Relaxed structures: amorphous Ge32Se39Te29

A learned potential made each cell by melting and quenching, and DFT then relaxed it at 0 K.

A cell of the glass, with its volume free (Ge32Se39Te29), relaxed in r2SCAN+rVV10:
100
Lattice="14.6745 0 0 0 14.6745 0 0 0 14.6745" pbc="T T T"
Te 10.012 14.323 0.117
Se 3.557 1.091 0.192
Te 13.91 13.548 0.243
Te 7.429 2.521 0.326
Se 4.043 4.853 0.445
Se 3.166 8.303 0.374
Ge 4.982 2.803 1.067
Te 6.228 9.486 1.316
Ge 12.037 0.338 1.447
Se 0.021 9.856 1.476
Se 3.04 12.203 1.54
Te 12.397 2.946 1.66
Te 7.266 6.921 1.732
Te 6.432 13.531 1.756
Te 1.697 1.493 1.9
Ge 0.723 12.187 1.948
Ge 8.426 0.688 2.15
Se 12.033 7.18 2.196
Ge 1.928 8.582 2.365
Ge 4.419 6.203 2.453
Te 8.056 11.371 2.499
Se 1.054 6.394 2.675
Ge 4.77 2.585 3.517
Se 9.376 4.868 3.481
Ge 10.141 8.155 3.601
Se 11.51 14.063 3.57
Ge 13.69 6.901 3.8
Te 11.301 10.605 3.785
Te 3.298 0.378 3.935
Ge 11.397 3.662 3.991
Se 3.918 4.566 4.332
Se 0.599 12.401 4.294
Se 6.921 2.161 4.432
Te 3.288 9.525 4.386
Se 14.296 1.506 4.655
Ge 13.511 13.92 4.817
Se 13.943 8.879 5.116
Te 13.232 4.896 5.391
Se 7.406 9.856 5.363
Te 10.44 1.748 5.516
Se 8.7 13.607 5.611
Ge 8.897 5.634 5.705
Se 6.553 6.252 5.69
Ge 6.751 0.28 5.879
Ge 1.609 1.218 5.932
Se 5.154 13.161 5.929
Ge 1.442 8.784 6.076
Te 10.55 7.575 6.206
Te 11.121 11.181 6.453
Ge 7.211 11.939 6.486
Se 12.795 13.195 6.941
Ge 6.8 8.2 7.045
Se 1.978 6.692 7.101
Te 2.237 3.354 7.282
Te 9.272 3.576 7.296
Se 1.402 14.152 7.464
Se 1.185 10.551 7.68
Se 4.827 9.187 7.987
Te 12.869 2.387 8.092
Te 6.545 1.398 8.215
Se 8.39 7.542 8.742
Se 13.332 7.867 8.723
Ge 3.445 7.454 8.812
Ge 2.992 0.607 8.976
Te 7.615 11.737 9.078
Ge 0.387 3.088 9.183
Te 10.142 14.265 9.341
Ge 0.383 9.279 9.512
Se 3.836 12.833 9.473
Ge 6.102 13.853 9.478
Te 4.728 5.374 9.671
Se 11.191 5.371 9.804
Ge 11.9 1.305 10.259
Ge 7.055 6.363 10.338
Ge 13.258 6.284 10.493
Se 0.594 4.997 10.597
Se 2.231 8.357 10.683
Se 7.903 4.132 10.801
Se 10.464 8.905 10.838
Te 1.105 1.309 11.044
Se 14.024 10.798 11.043
Se 13.674 14.515 10.99
Te 10.72 12.64 11.512
Ge 10.104 4.468 11.726
Te 5.979 0.193 11.9
Ge 4.12 13.053 11.87
Ge 12.449 9.33 12.117
Se 11.256 2.454 12.267
Te 6.693 7.902 12.476
Ge 8.894 9.381 12.575
Te 8.252 11.941 12.575
Se 13.376 7.196 12.681
Se 1.99 13.389 12.765
Se 4.729 11.032 12.919
Se 9.888 5.614 13.752
Ge 1.136 9.295 13.859
Ge 7.374 5.446 13.954
Ge 2.596 11.361 13.993
Te 11.736 10.7 14.256
Se 9.948 8.93 14.671

A cell of the glass, with its volume free (Ge32Se39Te29), relaxed in r2SCAN+rVV10:
100
Lattice="14.737 0 0 0 14.737 0 0 0 14.737" pbc="T T T"
Ge 10.851 7.241 0.083
Ge 3.789 7.895 0.336
Se 14.348 11.996 0.308
Te 1.539 0.599 0.633
Ge 7.314 1.784 0.891
Se 11.424 13.935 0.999
Se 1.931 6.547 1.071
Se 8.814 6.708 1.191
Se 4.942 1.76 1.339
Ge 1.558 11.144 1.361
Te 12.741 6.681 1.847
Te 8.081 11.703 2.042
Se 5.793 5.403 2.115
Se 4.861 9.061 2.12
Te 3.201 13.009 2.219
Ge 9.607 13.822 2.535
Se 8.506 1.209 2.898
Ge 4.552 3.544 2.937
Te 1.964 3.718 3.123
Te 0.735 9.638 3.284
Ge 12.504 3.69 3.386
Ge 9.496 6.888 3.431
Se 11.471 8.203 3.496
Ge 5.464 7.268 3.574
Se 10.051 4.585 4.152
Se 3.903 11.837 4.383
Se 12.289 1.453 4.581
Ge 9.548 10.657 4.585
Te 10.865 13.059 4.632
Se 1.951 1.662 4.654
Te 7.626 8.008 4.871
Se 5.479 2.965 5.039
Se 3.638 7.191 5.044
Ge 1.69 11.308 5.086
Te 14.698 13.227 5.131
Se 13.61 5.121 5.176
Te 7.607 12.208 5.693
Ge 11.463 5.2 6.034
Ge 3.448 2.571 6.284
Te 13.675 8.595 6.627
Ge 12.213 1.442 6.926
Te 5.938 10.332 6.926
Ge 4.301 5.963 6.983
Se 2.261 10.236 7.13
Se 2.45 4.523 7.225
Se 6.503 5.073 7.214
Se 10.18 6.771 7.293
Se 10.953 3.427 7.548
Te 10.141 10.754 7.541
Ge 0.469 13.904 7.604
Te 6.765 0.806 7.667
Se 10.564 14.623 7.775
Ge 11.551 8.59 8.045
Se 14.341 1.37 8.056
Ge 4.217 1.232 8.239
Te 3.021 13.639 8.162
Ge 0.213 10.074 8.327
Ge 7.844 9.998 8.685
Se 4.316 7.414 8.88
Ge 6.422 6.387 9.208
Te 13.888 12.284 9.197
Te 14.034 5.158 9.642
Ge 11.344 4.683 9.839
Se 8.146 7.921 9.812
Ge 10.148 0.699 10.003
Se 1.08 8.813 10.154
Se 4.266 2.314 10.274
Te 7.426 1.157 10.354
Ge 8.518 3.737 10.417
Se 11.946 8.757 10.384
Se 7.893 11.631 10.452
Ge 13.939 7.455 10.731
Se 11.657 2.358 10.761
Se 4.342 10.062 10.961
Te 1.447 1.516 11.109
Se 6.467 4.948 11.078
Te 10.719 13.52 11.72
Se 2.043 12.792 11.906
Se 2.579 5.392 12.013
Ge 6.402 10.619 12.049
Te 13.801 0.314 12.127
Te 10.386 6.101 12.525
Ge 3.508 11.257 12.812
Ge 9.226 3.745 12.916
Te 5.322 6.976 13.145
Se 14.093 7.549 13.139
Ge 1.688 2.432 13.516
Te 7.323 8.75 13.642
Ge 0.614 13.638 13.627
Te 3.86 3.82 13.665
Ge 0.965 5.86 13.674
Se 5.49 12.179 13.689
Te 7.725 14.711 13.821
Ge 10.312 0.234 13.899
Se 14.543 3.849 14.114
Se 2.266 9.666 14.202
Te 9.263 11.338 14.259
Te 11.041 2.614 14.398
Se 7.396 3.875 14.498
Te 11.484 9.793 14.54

A cell of the glass, with its volume free (Ge32Se39Te29), relaxed in r2SCAN+rVV10:
100
Lattice="14.7017 0 0 0 14.7017 0 0 0 14.7017" pbc="T T T"
Ge 7.913 7.705 0.091
Te 14.197 4.286 0.428
Se 0.425 8.755 0.542
Ge 7.97 11.049 0.533
Te 8.679 1.275 0.654
Te 11.688 3.247 0.95
Te 7.312 4.46 1.027
Se 6.257 12.608 1.164
Se 12.762 14.379 1.501
Te 5.949 6.777 1.922
Ge 10.59 5.608 1.976
Te 9.117 9.274 2.102
Te 1.387 12.516 2.127
Ge 1.992 8.202 2.248
Se 2.157 5.848 2.322
Te 4.131 9.711 2.26
Ge 7.474 14.324 2.276
Te 4.281 2.703 2.442
Te 0.439 1.868 3.015
Te 12.322 10.689 2.963
Ge 13.703 12.877 3.063
Ge 12.409 1.538 3.166
Ge 5.802 0.907 3.577
Se 12.253 6.416 3.637
Se 9.169 13.365 3.62
Se 9.26 4.368 3.732
Ge 7.958 7.421 3.835
Ge 2.353 10.883 3.881
Se 4.069 14.014 4.009
Se 0.845 9.008 4.147
Ge 1.107 3.126 5.153
Ge 10.981 5.161 5.157
Se 0.413 5.422 5.17
Se 6.952 9.178 5.253
Ge 12.36 11.118 5.499
Te 7.158 1.735 5.563
Se 3.454 3.539 5.635
Te 13.491 13.469 5.6
Ge 8.143 13.969 5.712
Te 3.48 7.781 5.834
Se 11.787 3.045 5.903
Se 2.759 11.376 6.181
Ge 4.269 13.235 6.21
Se 10.136 10.787 6.348
Se 6.792 5.457 6.438
Ge 2.402 5.542 6.47
Ge 5.887 7.644 6.684
Se 13.591 9.413 6.68
Se 10.496 6.601 6.999
Se 0.467 1.981 7.153
Te 6.533 12.37 7.196
Se 9.96 14.535 7.247
Se 3.396 0.271 7.592
Ge 13.276 3.235 7.757
Ge 8.559 5.66 8.021
Ge 10.38 12.361 8.074
Te 13.932 5.659 8.585
Se 9.066 3.477 8.797
Se 1.719 5.352 8.786
Ge 13.308 10.287 8.857
Se 12.61 12.57 8.896
Te 6.85 0.516 8.96
Te 5.666 8.164 9.221
Se 12.255 1.668 9.269
Ge 4.409 14.159 9.595
Se 0.815 10.119 9.742
Te 4.711 11.642 9.723
Se 5.21 4.252 9.786
Se 8.885 11.574 9.759
Te 8.198 7.417 9.921
Se 11.827 8.766 9.969
Se 0.859 13.765 10.077
Ge 7.143 2.938 10.151
Ge 8.171 13.652 10.646
Se 0.839 2.887 11.026
Ge 13.248 2.391 11.289
Se 3.948 0.907 11.441
Ge 0.694 11.798 11.437
Se 9.998 0.156 11.623
Ge 1.6 0.699 11.64
Se 11.866 4.315 11.656
Se 14.642 7.104 11.898
Te 4.855 5.424 12.087
Ge 12.785 8.892 12.136
Te 3.435 9.115 12.328
Se 7.863 2.905 12.393
Se 6.866 13.292 12.583
Te 13.169 11.39 12.789
Te 12.92 0.321 12.898
Ge 13.054 5.632 13.226
Te 2.597 11.547 13.213
Ge 1.643 7.686 13.573
Se 6.962 9.712 13.621
Ge 8.893 14.067 13.602
Ge 5.958 3.593 13.65
Te 11.381 7.538 13.905
Te 0.741 0.259 14.043
Te 2.76 5.468 14.491
Te 4.363 1.664 14.611
Se 9.974 12.232 14.654

A cell of the glass, with its volume free (Ge32Se39Te29), relaxed in r2SCAN+rVV10:
100
Lattice="14.7493 0 0 0 14.7493 0 0 0 14.7493" pbc="T T T"
Te 0.432 0.507 0.129
Te 12.341 8.183 0.189
Se 2.672 11.946 0.216
Ge 1.661 6.097 0.606
Ge 4.928 11.609 0.692
Ge 12.332 12.123 0.809
Te 11.369 4.842 0.997
Te 8.112 9.832 0.961
Se 1.532 8.358 1.362
Te 9.448 1.137 1.533
Se 8.612 7.435 1.615
Te 11.187 10.037 1.928
Te 11.833 2.298 2.073
Te 3.18 2.621 2.093
Te 0.918 4.278 2.327
Te 13.081 6.552 2.4
Se 13.13 13.537 2.59
Te 4.824 6.974 2.942
Se 5.304 11.506 3.028
Se 6.143 0.087 3.344
Te 6.574 3.884 3.323
Ge 2.73 8.398 3.437
Se 1.271 11.961 3.526
Ge 7.9 1.666 3.555
Ge 3.275 10.751 3.943
Ge 8.362 7.34 3.995
Te 9.375 12.432 4.009
Te 8.941 4.871 4.391
Ge 11.892 12.86 4.51
Te 13.432 4.322 4.896
Te 6.181 8.259 5.024
Se 10.194 8.411 5.111
Se 1.352 7.699 5.298
Ge 5.488 0.367 5.618
Se 3.126 0.481 5.605
Se 12.813 10.933 5.565
Ge 0.353 11.579 5.728
Se 12.368 0.074 5.764
Se 8.884 1.451 5.773
Se 2.714 4.343 5.993
Ge 8.684 13.816 6.111
Te 3.938 10.73 6.436
Ge 1.598 9.678 6.68
Se 6.44 13.242 6.727
Ge 0.496 4.273 6.827
Te 11.484 4.582 6.863
Ge 12.916 6.968 6.899
Se 5.904 2.308 6.969
Ge 3.532 2.362 7.054
Ge 9.326 8.274 7.316
Te 0.966 13.5 7.345
Se 14.488 2.254 7.769
Se 8.137 6.251 7.805
Se 7.513 9.739 7.913
Se 9.778 12.891 8.018
Ge 11.879 14.033 7.967
Te 4.178 7.027 8.425
Se 14.679 5.898 8.481
Te 11.509 8.675 8.706
Ge 6.623 7.731 8.925
Se 11.251 1.406 8.971
Se 1.153 9.481 9.004
Ge 13.009 3.705 9.113
Te 13.764 12.633 9.094
Se 2.496 2.281 9.21
Se 9.744 4.061 10.041
Ge 3.253 8.866 10.037
Se 4.728 10.732 10.286
Te 5.959 4.09 10.652
Ge 10.084 7.328 10.692
Ge 4.238 2.172 10.81
Se 11.489 11.824 10.793
Te 5.276 14.566 10.989
Se 6.788 7.587 11.302
Ge 11.085 0.972 11.352
Te 8.747 11.212 11.515
Ge 8.189 3.125 11.595
Se 1.622 13.583 11.702
Se 8.728 0.811 11.824
Se 12.166 6.381 11.78
Ge 6.414 9.906 11.848
Ge 2.361 5.963 12.045
Ge 10.965 4.417 12.073
Se 2.555 8.422 12.235
Ge 12.032 13.605 12.176
Se 2.558 2.419 12.575
Se 12.369 2.568 12.569
Te 10.034 9.086 12.694
Ge 14.376 13.573 13.021
Ge 5 0.077 13.548
Se 8.997 4.394 13.475
Se 0.29 5.865 13.5
Ge 2.572 14.105 13.866
Te 14.175 11.162 14.056
Se 5.928 2.168 14.331
Se 3.889 5.652 14.311
Se 10.885 13.536 14.285
Ge 3.806 3.236 14.423
Te 5.538 9.229 14.432
Te 6.753 13.235 14.595

A cell of the glass, with its volume free (Ge32Se39Te29), relaxed in r2SCAN+rVV10:
100
Lattice="14.7552 0 0 0 14.7552 0 0 0 14.7552" pbc="T T T"
Se 14.509 12.987 0.121
Te 4.921 3.31 0.247
Se 12.786 1.586 0.373
Te 13.117 9.406 0.453
Se 10.719 13.219 0.488
Se 4.063 6.847 0.737
Se 2.191 10.07 1.116
Ge 12.773 14.09 1.213
Se 10.155 4.318 1.559
Se 1.487 1.437 1.761
Ge 11.387 2.413 2.126
Se 0.627 6.586 2.08
Ge 0.328 8.928 2.066
Ge 3.012 14.369 2.105
Ge 7.873 3.355 2.152
Ge 4.689 5.099 2.182
Ge 3.862 8.727 2.175
Te 5.958 10.219 2.394
Se 9.882 0.679 2.755
Se 5.175 0.042 3.087
Se 10.629 8.598 3.252
Te 6.899 5.575 3.383
Ge 14.649 1.285 3.549
Se 13.482 13.948 3.501
Te 11.916 6.444 3.603
Se 13.058 3.072 3.729
Se 2.964 4.276 3.675
Se 2.196 12.874 3.791
Ge 1.913 6.356 4.049
Se 3.449 8.139 4.429
Te 14.588 9.959 4.354
Te 8.732 2.246 4.495
Ge 4.301 13.33 4.731
Se 10.944 11.809 4.881
Ge 13.594 7.707 5.155
Se 5.483 11.388 5.395
Ge 10.609 9.495 5.48
Se 1.036 1.503 5.604
Te 5.905 3.036 5.745
Se 0.529 6.21 5.994
Te 8.181 14.13 5.994
Te 11.574 0.571 6.136
Te 8.279 9.373 6.587
Se 12.193 8.495 6.947
Se 14.238 12.538 6.876
Ge 11.896 12.718 6.873
Se 4.134 14.341 6.992
Ge 13.95 1.273 7.12
Se 9.617 4.288 7.099
Ge 6.292 0.868 7.163
Ge 8.433 11.846 7.476
Te 4.551 4.57 7.646
Ge 4.867 12.011 7.631
Te 6.297 6.689 7.719
Ge 11 2.556 7.922
Se 13.229 3.369 8.009
Te 2.772 10.793 8.302
Te 14.591 14.235 8.88
Te 10.648 11.899 8.98
Se 6.682 11.916 9.15
Te 10.241 5.732 9.214
Ge 8.659 14.592 9.537
Se 14.28 9.822 9.611
Te 6.247 1.134 9.745
Te 2.544 2.668 9.975
Te 14.281 5.967 10.005
Ge 7.58 6.188 9.993
Se 10.224 1.852 10.088
Ge 8.127 3.435 10.122
Te 2.123 6.885 10.271
Se 7.744 8.6 10.576
Ge 3.839 10.064 10.807
Te 0.278 1.619 11.226
Ge 1.269 10.389 11.255
Se 5.166 5.426 11.516
Ge 12.966 9.231 11.494
Se 4.29 12.449 11.456
Ge 2.866 4.721 11.582
Se 0.905 12.716 11.704
Ge 14.252 4.077 11.834
Te 10.851 7.665 11.929
Se 12.342 14.703 11.939
Te 8.619 13.614 12.087
Se 11.871 11.132 12.445
Se 8.218 3.13 12.591
Se 12.043 3.944 12.681
Ge 13.525 12.83 12.716
Ge 7.243 8.39 12.861
Te 0.139 8.605 13.182
Ge 6.511 4.6 13.313
Se 4.987 9.11 13.328
Te 6.647 0.164 13.524
Ge 10.539 0.443 13.655
Te 1.318 4.546 13.652
Ge 5.11 12.842 13.664
Te 12.132 6.213 13.869
Se 7.803 6.441 14.121
Te 8.596 10.238 14.076
Ge 6.103 10.775 14.63
Se 3.053 13.678 14.591

A cell of the glass, with its volume free (Ge32Se39Te29), relaxed in r2SCAN+rVV10:
100
Lattice="14.8609 0 0 0 14.8609 0 0 0 14.8609" pbc="T T T"
Se 10.527 9.147 0.133
Se 6.456 11.996 0.11
Te 8.531 13.518 0.064
Ge 0.059 3.627 0.224
Se 14.322 8.988 0.175
Te 3.28 8.245 0.342
Se 12.514 3.937 0.522
Ge 7.411 6.442 0.798
Te 3.578 4.025 0.997
Ge 11.859 1.706 1.233
Te 2.62 11.597 1.259
Te 9.93 6.132 1.411
Te 13.168 12.381 1.474
Se 9.538 1.821 1.783
Ge 0.103 14.464 2.153
Te 1.202 4.434 2.368
Te 9.695 11.58 2.593
Ge 9.271 3.986 2.779
Te 7.337 10.193 2.928
Te 3.24 0.589 3.05
Se 13.326 1.301 3.013
Te 3.669 7.685 2.966
Te 6.441 6.612 3.267
Te 0.601 8.822 3.318
Te 6.715 3.803 3.404
Ge 2.719 12.935 3.431
Ge 14.21 11.199 3.548
Se 7.281 14.382 4.235
Se 0.556 13.016 4.578
Ge 9.131 12.958 4.771
Se 11.117 14.276 4.829
Se 12.351 10.584 4.934
Te 10.651 4.233 4.957
Se 4.204 12.003 5.037
Se 9.515 7.668 5.37
Ge 7.965 9.534 5.355
Te 4.013 1.223 5.67
Ge 5.453 13.923 5.71
Ge 0.451 8.107 5.848
Se 5.694 9.132 5.962
Se 2.442 6.783 6.092
Se 13.357 6.844 6.189
Te 8.801 2.674 6.304
Se 8.827 11.417 6.581
Ge 13.337 10.994 7.022
Se 6.711 5.546 7.105
Ge 11.735 14.449 7.145
Se 0.698 10.07 7.189
Ge 8.815 6.651 7.413
Te 12.852 1.911 7.48
Se 13.744 13.213 7.705
Ge 6.083 7.742 7.832
Ge 10.499 2.72 8.276
Te 5.925 13.671 8.26
Te 9.421 14.141 8.34
Se 5.724 1.345 8.53
Ge 2.751 6.518 8.451
Te 3.646 4.107 8.626
Ge 12.94 7.145 8.57
Te 11.719 9.886 8.708
Te 10.617 5.328 8.869
Se 8.105 8.436 8.855
Se 4.292 8.116 9.314
Se 1.939 12.329 9.67
Se 2.05 1.377 9.945
Te 0.638 6.811 9.906
Ge 1.142 9.569 10.059
Te 9.68 1.246 10.283
Se 7.053 4.601 10.361
Ge 4.382 0.628 10.623
Ge 13.504 9.835 10.706
Ge 4.763 4.367 11.015
Ge 1.359 14.287 10.957
Se 5.239 10.909 11.233
Se 13.849 14.228 11.19
Se 13.204 3.047 11.651
Se 12.561 7.843 11.741
Ge 3.031 11.683 11.723
Se 8.782 10.635 11.897
Se 9.418 6.845 12.066
Se 4.212 6.377 12.186
Se 4.6 2.466 12.342
Te 7.43 14.446 12.435
Ge 8.079 4.875 12.462
Se 12.75 11.339 12.474
Se 1.876 9.781 12.555
Ge 6.866 11.922 12.612
Ge 13.539 1.05 12.827
Se 9.729 3.175 12.768
Ge 11.738 4.62 12.941
Se 2.599 13.673 12.959
Te 0.648 5.12 13.065
Ge 8.832 8.754 13.341
Ge 12.484 9.272 13.639
Ge 2.902 5.857 14.113
Se 11.724 0.236 14.2
Ge 0.243 11.329 14.361
Te 0.728 1.168 14.452
Te 6.57 4.265 14.521
Se 6.796 8.403 14.462
